Relaxed structures: amorphous SiO2/HfO2 with an oxide layer of 75% Tm and 25% Pa

Each slab has the added oxide between SiO2 below and HfO2 above. Learned potentials melted, quenched and relaxed it. DFT then relaxed only its middle, for up to 12 steps.

A slab (Hf24O110Pa2Si24Tm6), relaxed in r2SCAN:
166
Lattice="10.5 0 0 0 10.5 0 0 0 29" pbc="T T F"
O 3.287 2.171 5.121
O 3.533 9.895 5.065
O 1.272 0.677 5.154
O 3.229 7.18 5.415
O 9.991 2.781 5.508
O 2.45 4.68 5.632
Si 2.821 0.724 5.668
O 5.011 3.895 5.809
O 9.232 0.253 5.857
Si 0.002 1.269 5.915
O 7.404 2.807 5.964
Si 3.462 3.5 6.028
Si 3.416 8.642 6.096
Si 2.376 6.126 6.326
Si 8.826 3.444 6.436
O 8.62 5.064 6.535
O 0.836 6.633 6.488
Si 6.089 3.212 6.812
O 1.993 8.897 6.892
O 4.726 8.61 7.029
O 7.237 9.408 6.983
O 6.768 6.92 7.228
Si 8.752 9.887 7.157
O 3.221 0.674 7.274
O 9.786 8.64 7.329
Si 0.744 7.982 7.418
O 0.48 1.343 7.475
O 5.498 1.942 7.634
O 3.233 3.182 7.627
Si 6.188 8.374 7.647
Si 7.53 5.58 7.651
O 3.021 6.167 7.841
O 6.457 4.384 7.863
O 9.069 2.975 7.978
Si 3.953 1.817 8.176
O 8.807 0.345 8.476
Si 9.789 1.639 8.535
O 8.343 5.898 9.004
O 1.075 7.571 8.953
Si 2.452 6.758 9.265
O 6.022 8.558 9.253
O 3.925 1.542 9.729
O 3.521 7.786 9.908
O 10.422 1.719 9.998
O 2.104 5.629 10.349
Si 5.036 8.031 10.442
O 10.102 4.632 10.517
Si 8.733 5.511 10.509
O 5.625 6.592 10.893
O 1.762 3.247 11.219
O 7.455 4.705 11.151
Si 1.064 4.779 11.243
Si 0.807 1.915 11.305
O 9.009 6.873 11.32
O 4.831 4.054 11.418
Tm 4.011 2.176 11.634
Si 5.94 5.178 11.572
O 1.893 0.763 11.678
O 4.99 9.067 11.68
O 0.398 8.561 12.178
O 6.061 1.703 12.421
Si 9.384 7.988 12.418
O 10.282 2.137 12.525
O 8.276 9.132 12.474
O 0.879 5.242 12.737
Tm 6.494 10.124 12.72
Pa 1.994 9.559 13.111
O 6.072 5.393 13.206
O 3.647 0.359 13.779
O 9.433 7.216 13.892
Si 10.116 1.525 14.013
O 8.517 4.045 14.02
Pa 6.908 2.943 14.069
O 0.526 0.191 14.182
O 8.53 1.193 14.188
Tm 10.494 4.962 14.595
Si 5.835 6.111 14.657
O 6.064 0.291 14.753
O 6.893 7.343 14.816
O 2.084 8.434 14.755
O 4.632 2.486 14.87
O 4.307 6.38 14.994
Si 4.537 0.845 15.08
O 0.184 2.602 15.111
Si 8.492 7.425 15.238
O 1.898 5.35 15.431
O 6.167 4.786 15.58
O 8.791 8.861 15.932
Tm 3.758 4.232 16.024
O 8.958 6.045 15.976
O 7.35 2.629 16.143
Tm 7.763 0.381 16.181
Hf 2.594 7.076 16.257
O 4.133 0.319 16.524
Hf 7.794 4.59 16.965
Hf 0.564 2.233 17.171
O 2.343 3.145 17.185
O 4.135 7.999 17.297
O 9.797 3.874 17.403
Tm 10.445 9.312 17.515
O 3.284 5.635 17.565
O 1.244 7.584 17.619
O 1.407 0.454 17.696
O 9.257 0.766 17.689
O 6.838 6.273 17.722
O 6.637 10.434 17.907
Hf 4.734 9.679 18.156
O 4.871 4.035 18.345
O 9.322 7.675 18.462
Hf 4.877 6.39 18.664
O 7.763 3.954 18.83
Hf 2.653 3.996 19.097
O 0.846 2.573 19.203
O 5.758 8.219 19.193
O 0.979 5.209 19.38
Hf 7.831 0.632 19.467
Hf 9.757 3.935 19.524
Hf 7.564 7.33 19.509
Hf 0.352 7.165 19.575
O 0.715 9.259 19.647
O 3.421 9.915 19.624
Hf 1.78 0.527 19.711
O 6.322 1.792 19.864
Hf 6.04 3.725 19.889
O 3.201 2.258 20.06
O 3.572 5.615 20.077
O 6.307 5.782 20.111
O 9.093 5.865 20.126
O 8.213 9.263 20.124
O 8.983 2.152 20.157
O 4.962 0.468 21.704
O 10.213 0.459 21.718
O 4.963 3.966 21.704
O 10.215 3.96 21.72
O 4.964 7.467 21.7
O 10.215 7.462 21.721
O 2.435 0.462 21.899
O 7.687 0.472 21.91
O 2.438 3.966 21.902
O 7.689 3.968 21.909
O 2.435 7.465 21.898
O 7.691 7.47 21.909
Hf 3.554 2.215 22.185
Hf 8.806 2.218 22.205
Hf 3.553 5.717 22.185
Hf 8.806 5.718 22.205
Hf 3.553 9.215 22.183
Hf 8.805 9.221 22.203
Hf 0.973 0.461 23.298
Hf 6.214 0.47 23.292
Hf 0.975 3.962 23.299
Hf 6.215 3.969 23.292
Hf 0.973 7.463 23.299
Hf 6.215 7.47 23.289
O 2.125 2.212 23.717
O 4.924 2.222 23.66
O 7.366 2.221 23.727
O 10.183 2.212 23.673
O 2.121 5.716 23.717
O 4.923 5.722 23.659
O 7.363 5.72 23.722
O 10.178 5.711 23.678
O 2.122 9.21 23.717
O 4.923 9.22 23.657
O 7.363 9.221 23.723
O 10.178 9.219 23.677

A slab (Hf24O110Pa2Si24Tm6), relaxed in r2SCAN:
166
Lattice="10.5 0 0 0 10.5 0 0 0 29" pbc="T T F"
O 6.418 1.572 5.137
O 4.098 6.416 5.138
O 6.151 4.342 5.163
O 1.29 6.825 5.182
O 8.534 3.008 5.31
O 9.166 7.465 5.282
O 7.341 9.453 5.444
O 0.769 2.7 5.709
Si 6.956 3.012 5.706
O 6.619 6.899 5.714
O 4.811 10.078 5.702
O 10.021 4.987 5.772
Si 5.498 5.743 5.77
Si 6.309 0.128 5.896
Si 10.364 6.546 5.912
Si 2.75 7.057 5.877
Si 7.791 7.989 5.997
Si 9.867 3.431 6.117
O 2.774 8.665 6.108
O 2.642 0.963 6.167
Si 3.431 10.082 6.531
Si 2.055 2.389 6.665
O 3.116 3.634 6.685
O 6.863 2.955 7.339
O 5.06 5.32 7.277
O 2.64 6.227 7.271
O 6.517 0.387 7.481
O 10.346 6.828 7.523
Si 3.524 4.917 7.63
O 8.091 8.083 7.604
O 9.66 3.035 7.692
O 3.594 10.123 8.137
O 1.585 2.335 8.223
Si 6.589 1.735 8.367
Si 9.029 7.041 8.443
O 8.13 5.674 8.617
Si 0.289 3.121 8.92
O 5.108 2.048 9.02
O 3.654 4.43 9.195
O 1.395 9.155 9.315
O 7.707 1.624 9.462
O 0.833 4.495 9.504
Si 2.736 9.991 9.468
O 9.569 10.279 9.527
O 9.619 7.687 9.799
Si 4.786 3.367 9.937
O 6.221 4.128 9.893
Si 7.23 5.383 9.956
O 10.192 2.218 10.122
Si 10.409 9.058 10.111
Si 9.003 1.125 10.26
O 6.284 6.643 10.408
O 3.262 10.439 10.838
Tm 2.242 5.172 11.005
O 8.324 5.166 11.119
O 4.089 2.988 11.316
O 8.577 0.83 11.74
O 0.222 9.181 11.678
O 4.279 5.557 11.875
Si 5.518 6.583 11.863
O 1.232 6.78 12.086
O 5.194 7.992 12.522
Si 7.993 4.949 12.703
O 7.505 3.433 12.85
O 1.891 4.313 12.834
Si 0.927 8.223 12.789
Tm 3.481 0.15 12.991
O 6.706 6.01 12.988
Tm 3.968 3.551 13.433
O 2.188 9.031 13.429
Hf 8.364 1.754 13.501
O 9.282 5.344 13.563
O 10.325 1.568 13.771
O 5.033 1.496 13.858
O 2.444 1.862 13.874
Hf 0.756 5.534 13.98
O 0.04 7.791 14.086
O 7.277 0.135 14.183
O 2.546 6.413 14.468
Tm 5.911 7.618 14.531
Si 1.027 2.155 14.635
O 4.78 9.57 14.649
Si 5.781 0.38 14.764
O 0.694 3.756 15.052
O 5.019 4.472 15.099
O 8.254 2.574 15.351
Pa 2.422 7.979 15.711
O 4.585 6.846 16.043
Tm 9.512 8.204 16.04
O 1.135 1.666 16.202
O 7.276 7.626 16.241
O 1.17 9.42 16.221
O 0.651 6.627 16.326
O 6.087 0.613 16.351
Si 4.319 5.164 16.36
O 2.859 4.469 16.529
O 9.209 10.248 16.488
Hf 8.087 1.279 16.721
Pa 0.945 3.633 17.366
Tm 0.529 0.21 17.883
O 9.593 2.063 17.93
O 4.918 5.387 17.925
Hf 6.08 7.339 17.927
O 2.441 7.715 17.89
O 4.655 8.835 17.962
O 4.201 1.505 18.088
O 9.925 5.138 18.117
O 10.052 8.4 18.18
Hf 5.567 0.125 18.332
O 7.219 1.203 18.619
Hf 0.799 6.727 18.62
O 1.556 2.188 18.743
O 7.039 9.069 18.742
O 1.899 4.925 18.818
O 7.561 6.675 19.117
O 2.126 10.219 19.377
Hf 3.299 8.602 19.631
Hf 3.198 1.589 19.709
O 7.45 3.592 19.692
Hf 8.658 5.09 19.732
Hf 3.645 5.32 19.699
Hf 8.713 8.594 19.674
Hf 8.66 2.002 19.777
O 9.578 10.47 19.995
O 4.796 7.025 20.062
O 4.175 3.453 20.179
O 9.912 6.905 20.23
O 2.162 7 20.174
O 4.64 10.45 20.187
O 9.981 3.487 20.265
O 3.468 1.714 21.834
O 8.717 1.714 21.837
O 3.468 5.216 21.835
O 8.717 5.215 21.837
O 3.468 8.714 21.834
O 8.718 8.712 21.836
O 0.745 1.711 22.037
O 5.997 1.713 22.032
O 0.746 5.211 22.035
O 5.997 5.212 22.031
O 0.746 8.712 22.034
O 5.996 8.714 22.031
Hf 4.884 3.464 22.317
Hf 10.133 3.461 22.323
Hf 4.884 6.963 22.317
Hf 10.133 6.961 22.322
Hf 4.885 10.464 22.319
Hf 10.135 10.459 22.321
Hf 2.221 1.711 23.422
Hf 7.47 1.712 23.422
Hf 2.221 5.21 23.422
Hf 7.471 5.212 23.422
Hf 2.222 8.71 23.421
Hf 7.469 8.712 23.421
O 1.076 3.461 23.85
O 3.516 3.463 23.79
O 6.325 3.464 23.845
O 8.766 3.464 23.796
O 1.077 6.961 23.846
O 3.517 6.963 23.793
O 6.326 6.963 23.843
O 8.767 6.963 23.796
O 1.076 10.46 23.847
O 3.518 10.463 23.791
O 6.325 10.464 23.844
O 8.767 10.461 23.794

A slab (Hf24O110Pa2Si24Tm6), relaxed in r2SCAN:
166
Lattice="10.5 0 0 0 10.5 0 0 0 29" pbc="T T F"
O 2.559 4.74 5.106
O 4.433 6.752 5.12
O 5.259 4.156 5.176
O 10.474 4.151 5.443
Si 4.066 5.213 5.554
O 2.59 8.597 5.553
O 5.133 9.379 5.616
O 5.955 1.586 5.661
O 10.284 9.016 5.831
O 7.864 3.404 5.854
Si 6.244 3.152 6.04
Si 4.122 8.143 5.959
Si 1.242 4.993 6.058
O 0.971 6.608 6.089
O 7.634 10.082 6.117
Si 6.064 0.06 6.274
Si 1.165 8.214 6.261
Si 9.262 3.897 6.518
Si 8.955 9.348 6.757
O 3.843 5.244 7.153
O 9.126 5.378 7.16
O 8.441 7.936 7.33
O 5.896 3.523 7.586
O 1.379 4.453 7.61
O 4.256 7.725 7.557
O 9.848 2.943 7.733
O 5.434 0.229 7.774
O 1.408 8.662 7.794
O 6.817 6.023 7.934
Si 8.358 6.497 8.01
O 9.446 10.3 7.971
Si 3.867 6.323 8.347
Si 6.134 4.733 8.648
Si 0.545 3.571 8.707
Si 0.315 9.575 8.713
O 1.38 0.085 9.342
O 4.883 5.437 9.332
Si 5.785 0.388 9.405
O 1.532 2.6 9.528
O 8.878 6.433 9.537
O 2.705 6.553 9.463
O 7.445 0.369 9.666
O 7.357 4.237 9.663
O 5.087 1.735 9.928
O 10.148 4.267 9.877
O 9.82 9.109 9.971
O 5.17 9.581 10.175
Si 8.714 4.904 10.287
Si 1.01 1.264 10.381
O 9.897 1.198 10.579
Si 8.766 10.494 10.555
Tm 3.696 2.771 11.084
Si 2.996 6.342 11.122
O 6.67 7.627 11.219
O 3.353 4.807 11.415
Tm 8.701 7.718 11.397
Si 5.366 8.505 11.396
O 4.058 7.532 11.493
O 2.047 1.304 11.591
O 8.557 5.356 11.797
O 8.411 9.805 11.922
O 1.64 6.676 11.988
O 5.42 9.442 12.771
O 4.221 1.823 12.92
O 9.906 3.142 13.08
O 9.935 7.521 13.121
O 1.659 9.056 13.102
Si 1.071 7.581 13.213
O 6.323 3.372 13.314
Tm 2.745 0.243 13.404
Tm 8.137 4.331 13.671
Si 5.355 2.317 13.982
Si 0.431 2.82 14.226
O 1.162 1.338 14.34
Si 5.82 9.907 14.277
O 6.274 0.996 14.429
O 7.125 6.167 14.48
O 1.545 3.994 14.581
O 1.345 7.036 14.767
Tm 8.753 7.401 14.936
O 7.004 9.072 15.033
O 4.309 9.872 14.967
O 9.518 5.335 15.199
O 4.505 2.738 15.323
O 9.978 2.704 15.623
O 4.427 5.546 15.598
O 10.264 8.951 15.63
Hf 3.12 4.12 15.807
Tm 10.385 0.542 16.012
O 7.059 3.906 16.135
Si 0.917 7.877 16.115
Hf 6.226 5.82 16.227
Pa 10.482 4.583 16.808
O 2.164 8.62 16.756
O 8.36 0.469 16.905
Hf 6.998 2.151 17.016
O 1.871 2.917 16.966
O 7.876 7.24 17.008
Hf 3.91 9.491 16.989
O 0.045 6.912 17.114
O 5.403 7.915 17.093
O 5.817 0.232 17.231
Hf 7.285 9.211 17.178
O 2.13 5.397 17.269
O 3.168 0.738 17.539
O 0.454 0.599 17.969
O 8.67 2.515 18.202
O 8.985 5.129 18.319
O 5.673 5.53 18.28
O 5.667 2.511 18.423
O 9.107 9.083 18.524
Pa 2.056 1.943 18.809
Hf 9.101 7.104 18.884
O 0.648 4.017 19.011
O 4.212 9.219 19.009
Hf 9.161 0.519 19.102
Hf 5.458 7.519 19.136
O 6.661 9.183 19.099
Hf 5.454 0.398 19.338
Hf 2.094 5.516 19.321
O 3.318 3.873 19.395
Hf 5.4 4.14 19.631
Hf 9.112 3.685 19.802
O 7.336 1.058 19.903
O 0.339 6.64 19.861
O 3.757 6.592 19.893
O 7.332 6.857 19.91
O 3.793 1.362 20
O 10.469 1.8 20.018
O 7.241 3.823 20.195
O 9.008 5.297 21.549
O 2.007 0.046 21.552
O 5.505 0.047 21.552
O 9.008 0.047 21.552
O 2.005 5.297 21.55
O 5.506 5.298 21.55
O 2.006 2.572 21.744
O 5.506 2.572 21.746
O 9.004 2.573 21.744
O 2.005 7.824 21.742
O 5.506 7.824 21.745
O 9.006 7.823 21.744
Hf 0.254 1.457 22.033
Hf 3.755 1.457 22.035
Hf 7.255 1.458 22.035
Hf 0.255 6.708 22.032
Hf 3.755 6.708 22.032
Hf 7.255 6.708 22.033
Hf 2.006 4.043 23.133
Hf 5.506 4.044 23.133
Hf 9.006 4.044 23.133
Hf 2.006 9.293 23.134
Hf 5.507 9.294 23.135
Hf 9.007 9.293 23.135
O 0.257 0.088 23.509
O 3.756 0.087 23.51
O 7.256 0.086 23.509
O 0.255 5.338 23.506
O 3.755 5.338 23.506
O 7.258 5.337 23.506
O 0.255 2.896 23.556
O 3.756 2.897 23.559
O 7.255 2.896 23.562
O 0.256 8.145 23.558
O 3.755 8.146 23.558
O 7.256 8.145 23.56

A slab (Hf24O110Pa2Si24Tm6), relaxed in r2SCAN:
166
Lattice="10.5 0 0 0 10.5 0 0 0 29" pbc="T T F"
O 8.712 0.802 5.124
O 0.924 1.578 5.238
O 3.571 0.845 5.291
O 3.072 6.178 5.279
O 9.361 3.34 5.366
O 2.744 3.464 5.379
O 6.132 10.405 5.522
O 8.337 8.736 5.565
Si 9.87 1.815 5.703
O 0.664 5.128 5.687
O 4.128 8.732 5.749
Si 2.43 1.911 5.808
O 8.807 6.131 5.775
Si 2.249 4.91 5.928
Si 7.721 10.218 5.867
Si 4.583 10.281 6.048
Si 9.651 4.77 6.109
Si 3.612 7.319 6.336
Si 8.448 7.494 6.605
O 4.711 6.505 7.214
O 9.931 1.533 7.307
O 7.008 7.413 7.299
O 2.352 7.602 7.345
O 2.51 1.845 7.435
O 7.852 10.403 7.48
O 2.392 4.998 7.553
O 4.439 0.126 7.651
O 9.295 4.494 7.682
O 9.434 7.773 7.883
O 7.606 2.42 7.976
O 6.715 4.896 8.064
Si 6.062 6.389 8.074
Si 8.604 1.15 8.161
Si 7.96 3.932 8.434
Si 2.115 6.365 8.384
Si 3.667 1.329 8.453
O 4.771 2.489 8.829
O 0.683 6.439 9.154
Si 10.274 7.802 9.228
O 0.795 9.068 9.268
O 2.883 0.462 9.608
O 3.148 6.483 9.646
O 5.943 6.896 9.588
O 9.125 0.921 9.685
O 8.181 3.925 9.992
Si 1.845 9.886 10.228
Si 4.487 3.167 10.386
O 2.942 3.637 10.471
O 9.276 7.794 10.521
O 5.426 4.521 10.739
Si 9.985 1.161 11.045
Si 5.821 6.067 10.955
O 2.696 8.712 11.009
O 0.85 0.303 11.125
Si 3.127 7.146 11.119
O 10.266 2.725 11.423
O 4.876 2.059 11.477
Tm 1.437 4.22 11.744
O 7.309 6.116 11.677
O 4.66 6.923 11.771
Si 8.796 6.94 11.825
Tm 8.519 4.035 11.936
O 9.82 5.681 11.94
O 9.041 0.514 12.237
O 2.311 6.27 12.221
O 8.585 7.862 13.136
O 2.606 3.057 13.29
Tm 4.383 1.76 13.479
Si 8.373 1.043 13.6
O 8.179 2.65 13.583
O 1.639 9.542 13.623
O 0.559 4.302 13.95
O 6.982 0.345 14.059
Tm 3.601 6.488 14.115
O 5.473 3.406 14.208
Tm 10.29 8.938 14.227
O 5.778 6.592 14.312
O 8.565 5.142 14.561
Si 1.955 3.663 14.656
O 0.108 6.898 14.687
O 3.518 0.406 14.915
O 9.336 0.608 14.871
Si 10.192 5.386 14.867
Si 2.556 9.61 14.957
O 3.339 8.208 15.137
Hf 7.073 3.564 15.153
O 2.825 4.871 15.228
Pa 7.34 7.185 15.267
O 1.498 2.489 15.688
O 8.711 8.669 15.78
O 6.208 8.954 16.035
Hf 7.633 10.446 16.016
O 1.251 9.552 16.152
O 6.881 1.957 16.293
O 0.018 4.877 16.373
O 6.609 5.061 16.395
Pa 0.277 1.935 17.309
O 9.436 0.059 17.633
O 9.097 3.149 17.637
O 1.693 7.13 17.778
O 7.008 7.189 17.759
O 6.904 0.016 17.943
O 4.562 3.748 17.937
O 4.464 7.116 17.908
O 4.332 10.434 17.903
Tm 5.509 1.759 17.979
O 9.73 7.216 17.961
Hf 0.528 8.894 17.958
Hf 5.676 5.493 18.096
Hf 5.702 8.826 18.132
Hf 0.518 5.54 18.173
O 1.474 0.598 18.413
O 1.435 3.451 18.361
Hf 3.102 0.007 19.441
Hf 8.336 0.11 19.424
Hf 3.163 3.788 19.416
O 7.198 5.208 19.368
Hf 8.319 7.142 19.372
Hf 3.045 7.159 19.373
O 7.034 2.019 19.476
Hf 8.37 3.482 19.465
O 1.878 8.86 19.504
O 1.97 5.467 19.663
O 7.131 8.818 19.675
O 4.011 1.881 19.802
O 9.702 5.314 19.792
O 9.676 8.981 19.817
O 9.654 1.815 19.873
O 4.451 5.409 19.892
O 4.408 8.839 19.894
O 3.249 0.127 21.54
O 8.501 0.121 21.539
O 3.25 3.614 21.531
O 8.504 3.633 21.531
O 3.255 7.104 21.537
O 8.507 7.132 21.529
O 0.528 0.123 21.745
O 5.773 0.124 21.735
O 0.526 3.626 21.733
O 5.779 3.623 21.719
O 0.534 7.126 21.73
O 5.78 7.12 21.72
Hf 4.658 1.875 22.021
Hf 9.915 1.876 22.023
Hf 4.659 5.37 22.015
Hf 9.914 5.378 22.016
Hf 4.666 8.869 22.018
Hf 9.914 8.873 22.028
Hf 1.999 0.121 23.128
Hf 7.246 0.125 23.119
Hf 1.998 3.622 23.12
Hf 7.243 3.628 23.111
Hf 1.998 7.117 23.122
Hf 7.248 7.123 23.111
O 3.288 1.875 23.497
O 6.096 1.881 23.544
O 8.534 1.882 23.485
O 0.845 5.376 23.549
O 3.288 5.361 23.491
O 6.093 5.374 23.54
O 8.535 5.382 23.482
O 3.29 8.865 23.485
O 6.099 8.871 23.543
O 8.538 8.874 23.495
O 0.847 1.876 23.553
O 0.85 8.868 23.559

A slab (Hf24O110Pa2Si24Tm6), relaxed in r2SCAN:
166
Lattice="10.5 0 0 0 10.5 0 0 0 29" pbc="T T F"
O 4.519 5.859 5.064
O 6.736 7.377 5.203
O 4.384 8.617 5.166
O 4.951 3.143 5.399
O 8.844 5.83 5.541
O 5.227 0.574 5.601
Si 5.155 7.275 5.587
O 8.979 3.137 5.74
O 2.621 10.382 5.853
O 0.638 4.596 5.997
Si 4.517 4.554 6.055
Si 8.043 7.101 6.138
Si 4.161 9.939 6.072
O 8.569 0.456 6.246
O 9.036 8.365 6.2
O 1.422 2.11 6.308
Si 9.541 4.578 6.257
Si 5.426 1.963 6.415
O 3.075 4.313 6.748
Si 8.461 1.982 6.762
Si 1.598 0.597 6.888
Si 1.624 3.633 6.862
O 6.899 2.22 6.981
Si 9.264 9.726 7.036
O 0.322 10.137 7.081
O 5.689 4.797 7.162
O 5.017 7.252 7.213
O 7.51 6.721 7.635
O 4.37 9.854 7.712
O 4.508 1.939 7.769
O 9.303 4.631 7.89
Si 6.006 6.187 7.934
O 9.339 2.092 8.143
O 2.257 0.732 8.367
O 1.1 3.578 8.415
O 8.564 9.489 8.504
Si 3.866 0.668 8.553
Si 10.008 3.449 8.775
O 5.574 6.212 9.447
Si 8.86 9.664 10.115
O 4.045 0.591 10.188
O 9.603 0.613 10.304
O 9.733 3.342 10.347
O 7.422 9.569 10.783
Si 6.004 5.907 10.926
O 6.509 4.373 10.969
O 9.886 8.7 10.983
Si 9.274 1.964 11.081
O 7.597 1.979 11.158
O 7.223 6.846 11.404
O 5.175 2.165 11.729
Si 3.838 1.137 11.766
Si 6.513 3.037 11.799
O 4.712 6.093 11.87
Tm 6.482 0.174 12.164
O 2.567 1.886 12.301
O 0.959 7.319 12.484
O 9.819 1.966 12.566
Si 10.283 8.475 12.552
O 4.44 0.026 12.835
O 2.032 4.819 12.878
Si 7.674 6.861 12.961
O 8.523 5.532 13.231
O 6.968 3.07 13.346
O 8.734 8.093 13.298
Si 1.819 6.29 13.41
Si 4.825 6.144 13.489
O 0.265 9.607 13.568
O 7.659 0.398 13.842
O 6.201 7.065 13.75
Tm 1.99 3.062 14.001
O 5.18 4.647 14.02
O 3.364 6.738 13.995
Hf 8.853 2.056 14.288
O 10.435 3.415 14.611
O 0.854 6.228 14.759
Si 6.25 3.637 14.881
Hf 9.502 5.179 14.94
O 2.693 1.221 15.276
O 5.542 2.184 15.282
O 7.959 3.632 15.343
Tm 8.308 9.506 15.317
Tm 0.966 10.149 15.528
O 9.619 0.817 15.588
O 7.964 6.403 15.713
Pa 4.46 0.324 15.755
O 2.603 3.92 16.141
O 6.186 9.568 16.1
O 10.029 8.718 16.24
O 2.962 9.295 16.161
O 5.961 4.552 16.326
Tm 1.926 5.888 16.627
O 10.279 5.057 16.838
Si 6.96 5.791 16.785
O 5.967 6.785 17.608
O 3.498 6.914 17.723
O 4.448 1.761 17.843
O 8.15 10.06 17.832
O 7.843 4.946 17.928
O 1.1 10.021 17.936
O 1.023 2.131 17.989
Hf 2.854 3.141 17.969
O 0.975 7.41 18.065
O 8.057 2.305 18.161
Pa 9.841 3.552 18.201
O 8.208 7.6 18.206
Hf 2.736 8.735 18.211
Hf 6.513 8.843 18.155
O 4.577 9.642 18.154
Hf 9.845 8.811 18.258
Tm 6.149 3.466 18.435
O 1.546 4.675 18.625
O 4.186 4.428 18.707
Hf 4.641 6.255 19.401
Hf 1.099 0.824 19.613
Hf 8.076 0.866 19.581
Hf 7.937 6.205 19.647
Hf 4.552 0.688 19.663
Hf 0.917 6.249 19.709
O 6.413 10.192 19.716
O 9.685 5.035 19.759
O 2.77 10.098 19.846
O 9.817 10.26 19.779
O 6.304 5.051 19.895
O 2.815 2.166 19.988
O 6.216 7.603 20
O 6.196 2.132 20.095
O 9.86 2.282 20.051
O 2.798 7.295 20.067
O 9.848 7.553 20.094
O 1.047 1.079 21.744
O 4.539 1.077 21.745
O 8.034 1.077 21.746
O 1.043 6.335 21.719
O 4.537 6.331 21.723
O 8.035 6.332 21.72
O 1.044 3.606 21.929
O 4.539 3.604 21.939
O 8.04 3.603 21.935
O 1.046 8.862 21.917
O 4.548 8.86 21.92
O 8.043 8.861 21.918
Hf 2.791 2.488 22.231
Hf 6.288 2.49 22.232
Hf 9.792 2.491 22.227
Hf 2.795 7.743 22.199
Hf 6.294 7.742 22.202
Hf 9.794 7.746 22.198
Hf 1.043 5.084 23.308
Hf 4.539 5.084 23.315
Hf 8.041 5.083 23.31
Hf 1.047 10.322 23.321
Hf 4.546 10.322 23.324
Hf 8.044 10.321 23.323
O 2.793 1.116 23.706
O 6.288 1.118 23.707
O 9.793 1.117 23.697
O 6.291 3.936 23.75
O 9.793 3.936 23.744
O 2.789 6.375 23.677
O 6.288 6.376 23.678
O 9.79 6.376 23.669
O 2.797 9.172 23.735
O 6.298 9.173 23.741
O 9.795 9.173 23.735
O 2.788 3.933 23.752
